Relaxed structures: Lu3Ni on amorphous HfSiO4

The learned potential PET-MAD made the oxide and the electrode by melting and quenching. DFT then relaxed the atoms toward forces of 0.1 eV/Å.

A periodic stack of oxide and electrode (Hf19Lu37Ni12O76Si19), relaxed in r2SCAN:
163
Lattice="10.5 0 0 0 10.5 0 0 0 25.7977" pbc="T T T"
O 5.524 3.587 0.063
O 7.503 5.222 0.138
O 3.601 5.625 0.061
Si 3.967 4.039 0.157
Si 6.691 6.645 0.19
Si 7.127 3.647 0.298
O 3.535 8.292 0.311
Si 3.138 9.865 0.3
O 7.631 7.84 0.678
O 0.373 5.938 0.846
O 6.931 0.161 0.917
Si 0.058 10.214 0.906
O 4.202 0.27 1.112
Si 3.914 6.878 1.065
O 1.725 10.179 1.143
O 5.506 6.665 1.323
O 3.512 3.554 1.638
O 7.748 3.117 1.674
O 9.823 9.027 1.664
O 10.296 1.072 1.75
Si 5.598 0.325 1.941
Hf 7.899 9.104 2.173
O 0.687 3.213 2.29
O 3.08 6.768 2.413
Hf 0.651 5.158 2.648
Hf 9.222 2.546 2.81
O 5.83 9.462 2.812
O 5.58 1.555 2.942
Hf 1.517 1.218 3.012
Si 3.55 3.693 3.236
O 8.365 0.426 3.301
O 9.448 4.495 3.607
O 2.426 4.738 3.722
O 3.131 2.202 3.822
O 4.936 3.97 4.024
O 7.715 8.215 3.955
O 0.801 6.606 4.13
O 1.541 10.222 4.124
O 3.582 8.736 4.309
O 0.149 1.873 4.435
Hf 3.112 6.718 4.463
O 8.017 2.494 4.628
O 5.233 6.821 4.571
Si 7.92 0.86 4.782
Hf 5.025 1.909 4.906
Hf 5.507 8.765 4.863
O 6.456 0.356 5.234
O 7.752 6.011 5.314
Si 8.125 7.582 5.38
Hf 8.811 4.242 5.609
Hf 5.756 5.169 5.729
Si 0.39 6.855 5.688
O 9.661 7.924 5.782
Hf 2.529 9.709 5.846
O 9.015 0.458 5.952
O 3.926 0.642 5.968
Si 10.381 1.46 6.009
O 3.582 5.502 6.127
O 1.807 7.59 6.114
O 10.38 5.502 6.41
O 7.157 8.353 6.424
O 5.178 3.193 6.464
O 1.016 0.562 6.707
O 9.963 2.865 6.708
Lu 3.397 3.805 7.685
Lu 3.324 7.047 7.816
Lu 8.28 9.72 7.865
Lu 6.707 3.479 8.212
Lu 4.629 10.344 8.211
Lu 10.392 4.397 8.541
Lu 1.316 0.097 8.9
Lu 6.618 6.688 8.938
Ni 6.856 1.015 9.032
Ni 4.591 4.972 9.593
Ni 2.199 5.367 9.665
Ni 8.079 4.805 10.245
Lu 0.566 7.341 10.228
Ni 9.514 9.531 10.239
Lu 9.023 1.638 10.456
Ni 3.366 0.434 10.653
Lu 2.096 2.868 10.711
Lu 5.241 2.332 10.755
Lu 3.835 8.205 10.828
Lu 6.708 9.831 10.94
Lu 8.295 7.345 11.775
Lu 5.836 5.273 11.869
Lu 9.891 4.442 11.991
Lu 1.018 10.202 12.143
Lu 2.428 5.628 12.6
Ni 5.796 7.838 12.582
Ni 8.825 10.351 12.71
Lu 4.315 0.057 13.215
Ni 2.676 8.249 13.25
Lu 7.411 2.147 13.526
Lu 0.157 7.592 13.985
Lu 1.31 2.585 14.172
Ni 0.026 4.988 14.472
Lu 7.268 8.842 14.479
Lu 4.508 3.499 14.564
Lu 7.808 5.444 14.57
Lu 4.577 7.012 14.72
Lu 9.506 0.433 15.309
Lu 2.298 9.5 15.584
Ni 3.175 1.518 15.779
Lu 5.556 0.675 16.261
Lu 1.893 5.421 16.26
Ni 6.628 3.285 16.408
Lu 9.624 3.773 16.646
Lu 9.592 7.58 17.219
Lu 6.305 5.638 17.431
Lu 1.262 1.36 17.733
Lu 4.131 3.129 17.927
Lu 7.675 2.015 18.486
Si 8.748 5.36 18.947
O 9.018 3.663 19.023
O 10.146 8.017 19.154
O 2.474 2.417 19.408
O 0.093 1.43 19.568
O 7.109 5.404 19.601
Hf 0.481 3.606 19.712
O 4.396 3.738 20.306
O 9.78 5.636 20.324
O 8.247 0.609 20.41
Si 10.306 7.235 20.527
O 6.668 2.51 20.626
Si 3.178 2.806 20.836
Si 9.766 1.089 20.9
Hf 6.154 4.491 21.08
O 1.335 7.125 21.076
Si 6.982 1.099 21.368
O 5.768 0.074 21.474
O 9.705 2.63 21.523
O 1.945 3.727 21.469
O 9.399 7.912 21.692
O 10.309 0.036 21.947
O 3.556 1.728 21.98
O 5 5.702 22.261
O 6.936 7.443 22.251
O 2.378 9.61 22.262
O 7.493 4.393 22.543
Hf 2.336 7.573 22.669
O 7.677 1.42 22.828
Hf 4.213 10.418 22.754
Si 8.354 7.901 22.919
O 4.384 8.16 22.866
Si 5.573 7.018 23.004
Hf 8.803 3.238 23.243
Hf 1.677 3.655 23.5
O 1.853 5.797 23.63
Hf 0.915 10.398 23.563
O 0.839 1.892 23.694
O 8.057 9.315 23.664
O 10.3 4.379 24.034
O 8.922 6.873 24.036
O 0.98 8.188 24.029
O 5.532 0.215 24.233
Hf 7.368 0.37 24.619
O 5.934 6.872 24.574
O 2.863 10.397 24.599
Hf 0.179 6.35 24.733
O 3.123 3.341 24.788
O 7.824 2.622 24.992
O 10.104 10.403 25.182

A periodic stack of oxide and electrode (Hf19Lu37Ni12O76Si19), relaxed in r2SCAN:
163
Lattice="10.5 0 0 0 10.5 0 0 0 25.7836" pbc="T T T"
Si 9.292 6.78 0.038
Si 1.835 7.291 0.142
O 4.171 10.437 0.088
O 5.241 6.949 0.381
O 8.799 8.352 0.368
O 9.087 0.746 0.538
Hf 5.954 3.292 0.523
O 4.228 4.576 1.038
O 1.965 8.615 1.144
O 2.703 2.217 1.248
Hf 2.176 0.347 1.255
O 6.008 1.481 1.33
Si 5.12 0.168 1.418
O 6.043 9.322 1.379
O 2.053 6.223 1.509
O 9.045 6.162 1.536
O 0.279 3.951 1.617
Hf 2.21 4.042 1.738
Si 5.541 7.794 1.733
Si 9.425 0.807 2.134
O 6.914 4.259 2.226
O 0.532 0.532 2.278
Hf 8.562 8.069 2.527
O 3.977 0.12 2.582
Hf 9.121 4.187 2.638
O 6.767 7.271 2.609
O 4.202 7.945 2.641
O 8.986 2.213 2.782
O 8.664 10.007 2.759
Hf 2.115 7.52 3.08
O 0.075 7.887 3.358
O 2.636 4.128 3.612
Si 6.371 4.176 3.799
O 5.65 2.752 3.905
O 10.246 5.038 4.09
O 2.216 9.303 4.095
O 5.356 5.378 4.229
Hf 4.264 9.319 4.284
O 5.947 10.327 4.518
O 3.09 6.714 4.639
O 7.761 4.288 4.656
O 8.514 7.98 4.692
O 1.433 2.126 4.759
Si 10.112 8.137 4.929
Si 2.372 3.407 5.019
Si 4.56 6.343 5.251
O 5.293 7.845 5.345
Hf 5.268 1.554 5.433
Hf 1.541 0.342 5.541
Si 0.189 5.373 5.566
O 3.616 0.208 5.725
O 10.447 9.517 5.687
O 3.707 3.034 5.842
O 0.392 6.979 5.763
O 1.55 4.519 5.973
Lu 7.07 9.051 5.962
O 6.341 2.8 6.626
O 9.753 4.969 6.84
O 4.575 5.765 6.767
Hf 7.883 4.03 6.891
Lu 4.565 3.701 7.788
Lu 3.685 0.032 8.037
Lu 10.454 9.352 8.03
Ni 1.318 1.097 8.08
Lu 0.876 3.883 8.103
Lu 6.906 1.167 8.175
Lu 5.88 6.712 8.328
Ni 7.762 8.772 8.571
Lu 9.064 6.404 8.861
Ni 7.12 4.488 9.297
Lu 9.713 1.697 9.426
Lu 2.626 7.131 9.399
Ni 5.04 1.8 9.861
Lu 2.444 2.205 10.31
Ni 1.935 4.81 10.35
Lu 5.734 9.458 10.362
Ni 0.307 7.295 10.811
Lu 4.585 4.693 10.932
Lu 8.977 9.302 10.927
Lu 7.279 2.589 11.317
Ni 4.475 7.45 11.535
Lu 1.751 9.607 11.531
Lu 10.035 4.715 11.601
Lu 7.071 6.622 11.566
Lu 4.632 1.152 12.446
Lu 2.219 6.472 12.56
Lu 10.355 1.715 12.698
Ni 4.08 9.247 13.197
Lu 9.66 7.531 13.516
Lu 7.093 9.675 13.539
Ni 2.231 0.796 13.607
Lu 2.58 3.384 13.644
Lu 6.103 4.009 13.925
Ni 9.286 3.976 14.15
Ni 10.019 10.136 14.132
Lu 4.978 7.133 14.293
Lu 8.192 1.757 15.081
Lu 2.008 9.022 15.07
Lu 4.421 0.957 15.53
Lu 0.763 5.517 15.469
Lu 0.837 1.589 15.909
Lu 7.952 5.346 16.109
Lu 9.407 9.253 16.401
Lu 4.12 4.69 16.5
Si 6.28 2.933 16.724
Ni 9.913 3.715 16.684
Lu 2.319 0.053 18.489
Lu 8.55 2.456 18.518
Lu 1.549 4.045 18.515
O 3.709 4.093 18.549
Hf 5.096 2.719 18.949
O 1.463 1.947 19.057
O 4.22 0.965 19.39
O 3.208 9.006 19.698
O 6.835 2.644 20.058
O 1.671 6.642 20.203
Si 2.929 7.67 20.519
O 9.444 2.08 20.631
O 4.295 6.803 20.56
O 1.103 4.157 20.768
Hf 1.021 2.059 21.002
O 1.707 0.043 21.118
Hf 3.882 0.28 21.23
Si 0.972 5.673 21.37
O 3.023 2.183 21.602
O 9.921 6 21.629
O 7.691 10.485 21.565
Hf 7.753 1.963 21.701
O 6.503 5.692 21.708
O 4.251 4.513 21.849
Si 4.936 5.96 21.801
O 2.53 8.211 22.068
O 5.323 9.463 22.066
O 5.399 1.556 22.334
O 7.709 7.921 22.312
Si 6.928 9.298 22.334
Hf 8.222 6.002 22.622
O 1.817 5.897 22.754
O 8.282 3.746 22.946
O 0.673 1.428 22.952
Hf 4.076 3.073 23.137
O 4.399 6.819 23.116
Hf 1.424 9.909 23.123
O 3.316 0.159 23.311
Si 2.793 7.068 23.376
O 10.106 9.419 23.698
O 8.301 1.43 23.817
O 6.867 9.688 24.02
Hf 5.103 0.287 24.088
O 2.371 3.07 24.233
Si 8.679 2.944 24.349
Si 1.074 2.131 24.38
O 2.145 8.229 24.405
O 5.215 4.668 24.585
O 8.486 6.177 24.578
O 5.161 2.165 24.729
O 10.262 3.021 24.739
Hf 8.72 10.057 24.853
O 2.971 6.225 25.048
O 1.348 0.693 25.165
O 0.356 6.817 25.463
O 7.784 3.431 25.587
Si 4.442 5.649 25.596

A periodic stack of oxide and electrode (Hf19Lu37Ni12O76Si19), relaxed in r2SCAN:
163
Lattice="10.5 0 0 0 10.5 0 0 0 26.1472" pbc="T T T"
O 9.27 3.632 0.006
O 3.736 9.678 0.071
O 1.617 2.947 0.304
Si 8.601 8.791 0.307
O 8.289 10.401 0.519
Hf 7.492 4.093 0.712
O 1.123 0.157 0.78
O 5.452 7.502 0.856
O 3.965 1.659 0.957
Hf 0.118 4.379 1.16
O 2.55 7.767 1.441
O 7.011 2.123 1.607
Si 7.443 0.534 1.741
O 8.409 7.941 1.653
Hf 1.912 1.605 1.813
Hf 4.563 8.918 1.895
O 5.615 4.42 1.992
O 8.739 5.025 2.017
O 6.027 10.295 2.006
O 0.534 6.251 2.434
Hf 5.064 2.531 2.548
O 0.271 2.775 2.518
O 3.096 10.278 2.623
Si 1.932 7.028 2.761
O 3.11 2.955 3.027
O 8.441 0.367 3.053
Hf 8.962 6.697 3.172
Hf 5.225 5.793 3.592
O 3.038 6.147 3.578
O 4.801 7.939 3.61
O 1.129 0.644 3.784
O 1.566 8.34 3.753
O 7.065 6.474 3.907
Si 2.155 9.878 3.876
O 4.764 1.453 4.225
Hf 10.153 2.078 4.335
O 8.346 2.889 4.429
O 5.767 3.777 4.414
O 8.862 8.441 4.373
Si 8.444 9.989 4.442
O 9.54 5.497 4.776
Hf 3.127 2.699 5.089
O 6.946 9.882 5.101
O 3.048 9.771 5.209
Si 7.015 3.168 5.3
O 9.332 0.447 5.426
O 1.097 3.01 5.357
Hf 3.433 7.707 5.53
O 5.106 6.343 5.615
Hf 6.74 7.803 5.718
Hf 5.091 0.32 5.891
O 3.342 4.414 5.925
O 6.633 1.88 6.225
Si 8.814 5.334 6.196
O 1.716 6.857 6.292
O 5.05 8.827 6.285
O 7.479 4.336 6.383
Hf 1.4 4.899 6.52
O 3.605 1.528 6.618
O 8.264 6.769 6.691
O 9.933 4.724 7.19
Lu 8.047 0.395 7.425
Lu 4.506 5.465 7.687
Lu 1.848 7.625 8.393
Lu 5.075 8.693 8.486
Lu 3.525 1.271 8.733
Lu 7.037 3.449 8.767
Ni 2.374 4.376 8.772
Lu 8.235 7.405 8.811
Lu 10.269 4.526 9.362
Ni 8.875 1.759 9.456
Ni 4.331 3.513 9.731
Lu 0.019 10.22 10.101
Ni 0.13 7.295 10.349
Ni 8.049 5.384 10.62
Lu 6.744 0.362 10.68
Lu 2.819 5.794 10.847
Lu 2.101 2.636 11.297
Lu 5.879 7.204 11.394
Lu 3.185 9.316 11.418
Lu 5.908 3.968 11.716
Lu 9.072 2.65 11.915
Lu 8.809 8.185 12.118
Lu 0.009 5.55 12.568
Ni 1.087 8.108 12.553
Ni 5.7 9.407 12.948
Ni 7.77 5.572 13.025
Lu 0.787 0.158 13.363
Lu 4.816 1.399 13.416
Ni 7.136 2.816 13.822
Lu 7.896 0.165 14.039
Lu 2.833 6.493 14.038
Lu 1.972 3.249 14.652
Lu 6.714 7.498 14.67
Lu 5.35 4.568 14.903
Lu 3.433 9.4 14.951
Lu 8.933 4.367 15.102
Lu 10.451 7.962 15.106
Ni 5.926 9.961 15.731
Ni 3.718 1.446 15.835
Lu 6.552 1.986 16.342
Lu 1.282 0.483 16.922
Ni 2.017 8.303 16.937
Lu 1.168 5.652 17.064
Lu 4.399 7.123 17.144
Lu 7.776 8.968 17.325
Lu 3.719 3.33 17.616
Lu 7.152 5.546 17.689
Lu 4.489 10.386 17.949
O 2.63 4.826 18.715
O 0.216 5.019 19.17
Lu 2.186 8.535 19.531
O 7.848 9.296 19.523
O 8.207 6.019 19.628
O 8.63 3.48 19.835
O 5.743 0.371 19.874
Si 1.67 4.901 19.985
Si 9.326 4.912 20.022
O 6.108 3.038 20.538
Si 7.18 10.431 20.482
Hf 4.52 1.816 20.606
Hf 7.262 7.592 20.648
O 1.887 6.347 20.728
O 8.084 1.208 20.83
Si 7.632 2.768 20.919
O 1.66 3.7 21.045
O 9.856 5.066 21.526
O 5.748 6.94 21.716
O 2.169 8.517 21.806
O 6.996 9.489 21.819
O 8.806 7.405 21.92
O 3.723 2.931 22.315
Si 2.018 6.962 22.27
O 1.583 1.386 22.378
Si 2.054 2.912 22.426
O 7.918 3.365 22.402
Si 9.602 6.213 22.639
O 5.838 1.369 22.729
O 3.391 6.302 22.888
Hf 2.676 10.267 22.87
Si 5.033 6.312 23.003
O 5.795 4.808 23.147
O 0.635 6.63 23.088
O 4.504 9.506 23.308
Si 7.395 4.351 23.565
Hf 6.2 10.161 23.607
O 8.535 5.511 23.7
O 1.559 3.687 23.758
Hf 4.957 2.737 24.018
O 1.782 9.263 24.272
O 5.401 7.079 24.373
O 3.399 1.257 24.483
O 6.874 3.417 24.817
O 3.753 3.942 25.104
O 5.701 0.88 25.284
Si 2.137 4.005 25.27
O 7.36 8.43 25.348
Si 6.322 7.154 25.705
Si 4.162 0.665 25.805
O 1.36 5.277 25.925
O 10.071 8.509 25.893
O 7.111 5.801 25.959
Hf 1.498 8.953 26.13
